Relaxed structures: Fm-3m KCl(100) on Fd-3m Ge(100)

4 cells of KCl(100) on 5 of Ge(100), with [01-1] along [01-3]; the film is strained by +1.4% and +1.4% in the plane and −0.1% along its normal. The learned potential PET-MAD placed the film on the substrate, for up to three pairs of terminations. DFT then relaxed up to 6 Å on each side of the interface, with the rest of the substrate held and the rest of the film rigid, and the same atoms of each slab alone.

The interface (24 Cl, 80 Ge, 10 H and 24 K atoms), relaxed in r2SCAN+rVV10:
138
Lattice="4.0008 8.0016 0 -8.0016 4.0008 0 0 0 53.76" pbc="T T F"
H -2.807 2.016 6.503
H -1.188 2.007 6.508
H -6.807 6.016 6.503
H -5.189 6.008 6.508
H -2.807 6.016 6.503
H -1.188 6.008 6.508
H 1.194 6.016 6.503
H 2.812 6.008 6.508
H -2.807 10.017 6.503
H -1.188 10.009 6.508
Ge -3.996 2.009 7.447
Ge 0.005 2.009 7.447
Ge -3.996 6.01 7.447
Ge 0.005 6.01 7.447
Ge -3.996 10.011 7.447
Ge 0.003 0.008 8.825
Ge -3.997 4.009 8.825
Ge 0.003 4.009 8.825
Ge -3.997 8.01 8.825
Ge 0.003 8.01 8.825
Ge -5.998 4.005 10.234
Ge -1.997 4.005 10.234
Ge 2.004 4.005 10.234
Ge -1.997 8.006 10.234
Ge 2.004 8.006 10.234
Ge -1.999 2.005 11.655
Ge -6 6.005 11.655
Ge -1.999 6.005 11.655
Ge 2.001 6.005 11.655
Ge -2 10.006 11.655
Ge -4.001 2 13.071
Ge 0 2 13.071
Ge -4.001 6.001 13.071
Ge 0 6.001 13.071
Ge -4.001 10.002 13.071
Ge 0 0 14.486
Ge -4.001 4.001 14.486
Ge 0 4.001 14.486
Ge -4.001 8.002 14.486
Ge 0 8.002 14.486
Ge -6.001 4.001 15.9
Ge -2 4.001 15.9
Ge 2 4.001 15.9
Ge -2 8.002 15.9
Ge 2 8.002 15.9
Ge -2 2 17.315
Ge -6.001 6.001 17.315
Ge -2 6.001 17.315
Ge 2 6.001 17.315
Ge -2 10.002 17.315
Ge -4.001 2 18.729
Ge 0 2 18.729
Ge -4.001 6.001 18.729
Ge 0 6.001 18.729
Ge -4.001 10.002 18.729
Ge 0 0 20.144
Ge -4.001 4.001 20.144
Ge 0 4.001 20.144
Ge -4.001 8.002 20.144
Ge 0 8.002 20.144
Ge -6.001 4.001 21.558
Ge -2 4.001 21.558
Ge 2 4.001 21.558
Ge -2 8.002 21.558
Ge 2 8.002 21.558
Ge -2 2 22.973
Ge -6.001 6.001 22.973
Ge -2 6.001 22.973
Ge 2 6.001 22.973
Ge -2 10.002 22.973
Ge 0.002 2.01 24.436
Ge 0.008 5.934 24.382
Ge -3.994 6.065 24.373
Ge -0.009 9.915 24.369
Ge -4.012 10.074 24.379
Ge -4.01 3.983 25.658
Ge -0.049 7.896 25.811
Ge -3.977 8.101 25.794
Ge -0.018 0.032 25.895
Ge -0.006 3.988 25.908
Ge -5.931 3.863 27.227
Ge -2.095 4.125 27.234
Ge 2.026 4.114 27.332
Ge 1.94 7.897 27.316
Ge -2.017 8.019 27.271
Ge -4.99 5.978 28.006
Ge -3.003 2.022 28.083
Ge 2.843 6.032 28.746
Ge -2.612 6.064 28.726
Ge -1.463 9.961 28.772
Cl 1.432 5.987 30.863
Cl -0.546 1.976 31.625
K -5.471 6.958 31.583
K 0.383 9.064 31.634
K -3.368 11.031 31.587
K -1.569 4.971 31.681
Cl -4.489 4.057 31.813
Cl -2.562 8.016 31.888
K -0.52 2.001 34.736
K -4.517 4.021 34.816
Cl -1.464 5.014 34.794
K 1.498 6.016 34.808
Cl -5.553 7.048 34.752
K -2.529 8.012 34.845
Cl 0.497 8.977 34.767
Cl -3.548 11.013 34.764
Cl -0.513 2.01 37.898
Cl -4.514 4.01 37.898
K -1.513 5.011 37.898
Cl 1.487 6.011 37.898
K -5.514 7.011 37.898
Cl -2.514 8.011 37.898
K 0.487 9.011 37.898
K -3.514 11.012 37.898
K -0.513 2.01 41.016
K -4.514 4.01 41.016
Cl -1.513 5.011 41.016
K 1.487 6.011 41.016
Cl -5.514 7.011 41.016
K -2.514 8.011 41.016
Cl 0.487 9.011 41.016
Cl -3.514 11.012 41.016
Cl -0.519 2.009 44.134
Cl -4.52 4.01 44.134
K -1.502 5.019 44.136
Cl 1.482 6.01 44.134
K -5.503 7.02 44.136
Cl -2.519 8.01 44.134
K 0.498 9.02 44.136
K -3.503 11.021 44.136
K -0.513 2.011 47.229
K -4.513 4.012 47.229
Cl -1.514 5.01 47.248
K 1.488 6.012 47.229
Cl -5.515 7.01 47.248
K -2.513 8.012 47.229
Cl 0.487 9.011 47.248
Cl -3.514 11.011 47.248

The strained slab of Fm-3m KCl(100) alone (24 Cl and 24 K atoms), relaxed in r2SCAN+rVV10:
48
Lattice="4.0008 8.0016 0 -8.0016 4.0008 0 0 0 28.8" pbc="T T F"
Cl -0.507 2.005 6.615
Cl -4.509 4.008 6.614
K -1.502 5.002 6.635
Cl 1.496 5.998 6.616
K -5.503 7.001 6.644
Cl -2.501 8 6.613
K 0.5 9.002 6.639
K -3.511 11.004 6.643
K -0.515 1.999 9.722
K -4.519 4.005 9.72
Cl -1.521 5.003 9.721
K 1.486 6.001 9.718
Cl -5.521 7.003 9.722
K -2.518 8.001 9.721
Cl 0.482 9.004 9.72
Cl -3.519 11.003 9.723
Cl -0.503 2.004 12.837
Cl -4.504 4.004 12.837
K -1.503 5.004 12.837
Cl 1.497 6.005 12.837
K -5.504 7.005 12.837
Cl -2.504 8.005 12.837
K 0.497 9.005 12.837
K -3.504 11.005 12.837
K -0.503 2.004 15.954
K -4.504 4.004 15.954
Cl -1.503 5.004 15.954
K 1.497 6.005 15.954
Cl -5.504 7.005 15.954
K -2.504 8.005 15.954
Cl 0.497 9.005 15.954
Cl -3.504 11.005 15.954
Cl -0.509 2.003 19.073
Cl -4.51 4.003 19.073
K -1.492 5.013 19.075
Cl 1.492 6.004 19.073
K -5.493 7.013 19.075
Cl -2.509 8.004 19.073
K 0.508 9.014 19.075
K -3.493 11.014 19.075
K -0.503 2.005 22.168
K -4.503 4.005 22.168
Cl -1.504 5.003 22.187
K 1.498 6.006 22.168
Cl -5.505 7.004 22.187
K -2.503 8.006 22.168
Cl 0.497 9.004 22.187
Cl -3.504 11.005 22.187
